Relaxed point defects in GaIr2O6 (P321)

Each is one defect in a periodic cell, named by the atoms that it adds and removes. Nearby atoms may have rearranged, and its site needn't be the most stable one. Unless it was free, the lattice is the bulk crystal's, which may come from another functional.

One O vacancy (Ga12Ir24O71, net moment 1.7 μB), relaxed in r2SCAN:
107
Lattice="0 -14.9684 -0.0079 0 14.9729 8.5091 -8.6551 14.9684 0.0079" pbc="T T T"
Ga -4.316 -7.484 0.005
Ir -1.502 -2.594 -0.001
Ir -5.674 0.006 0.013
Ga -0.016 0.003 0.008
Ir -1.498 2.581 0.01
Ir -5.815 4.897 0.004
O -2.841 -8.279 0.998
O -1.404 -0.882 1.011
O -0.093 1.671 1.049
O -5.706 6.604 1.013
O -8.491 6.671 1.034
O -4.385 9.143 1.01
O -7.206 14.2 1.016
O -1.397 -5.866 1.118
O -2.965 -3.43 1.076
O -0.062 -3.343 1.121
O -4.198 -0.849 1.075
O -5.671 1.612 1.118
O -2.867 1.723 1.133
O -7.3 4.039 1.053
O -4.376 4.144 1.135
O -7.184 9.219 1.135
O -5.825 11.772 1.08
O -1.432 4.21 1.189
Ga -8.608 5.065 1.998
Ir -2.941 -5.091 2.124
Ga -4.332 -2.493 2.099
Ir -2.773 0.001 2.133
Ir -7.266 2.385 2.102
Ir -7.074 7.502 2.131
Ir -7.275 12.578 2.135
Ga -0.001 -4.987 2.15
Ga -4.314 2.505 2.172
Ir -2.927 5.088 2.154
O -2.871 -1.72 3.133
O -7.197 5.743 3.111
O -1.351 5.829 3.135
O -4.386 10.83 3.135
O -5.732 13.362 3.132
O -1.495 -4.283 3.177
O -0.069 -1.649 3.241
O -4.198 0.852 3.185
O -5.825 3.203 3.161
O -2.956 3.433 3.207
O -4.387 5.836 3.249
O -8.513 8.337 3.182
O -2.852 8.251 3.246
O -7.293 10.921 3.187
O -1.42 0.909 3.256
O -5.716 8.372 3.257
O -7.191 15.76 3.251
Ir -1.499 -2.588 4.249
Ga -0.007 0.014 4.232
Ir -5.825 4.882 4.241
Ir -1.56 2.601 4.319
Ga -4.316 7.482 4.258
Ir -1.313 7.478 4.252
Ir -5.823 10.082 4.259
Ir -5.665 14.972 4.26
O -0.053 1.698 5.223
O -1.395 -0.871 5.254
O -1.499 4.273 5.34
O -5.724 6.592 5.253
O -2.849 6.704 5.251
O -4.385 9.142 5.259
O -2.964 11.544 5.335
O -5.828 11.776 5.332
O -4.202 14.114 5.328
O -7.206 14.208 5.259
O -7.346 18.995 5.269
O -8.508 21.6 5.331
O -0.062 -3.337 5.37
O -2.922 1.664 5.364
O -4.395 4.133 5.38
O -1.398 9.1 5.371
O -7.19 9.211 5.379
O -5.734 16.58 5.39
Ir -2.946 5.095 6.382
Ir -2.943 9.88 6.376
Ga 0 9.984 6.403
Ga -4.338 12.477 6.359
Ir -7.278 12.587 6.385
Ir -2.768 14.958 6.382
Ir -7.289 17.365 6.379
Ga -4.352 17.465 6.447
Ga -8.643 19.963 6.367
Ir -7.084 22.457 6.384
O -0.074 3.343 7.381
O -2.961 3.429 7.427
O -1.39 5.865 7.382
O -1.495 10.689 7.432
O -4.386 10.832 7.381
O -7.292 10.924 7.433
O -2.879 13.25 7.393
O -5.73 13.374 7.386
O -4.197 15.819 7.446
O -5.842 18.188 7.428
O -7.179 20.726 7.377
O -8.52 23.311 7.432
O -1.397 0.885 7.478
O -4.379 5.831 7.503
O -2.866 8.257 7.498
O -5.719 8.371 7.5
O -0.07 13.318 7.505
O -7.209 15.771 7.545
Ir -1.328 7.497 8.493
Ir -5.823 10.083 8.505
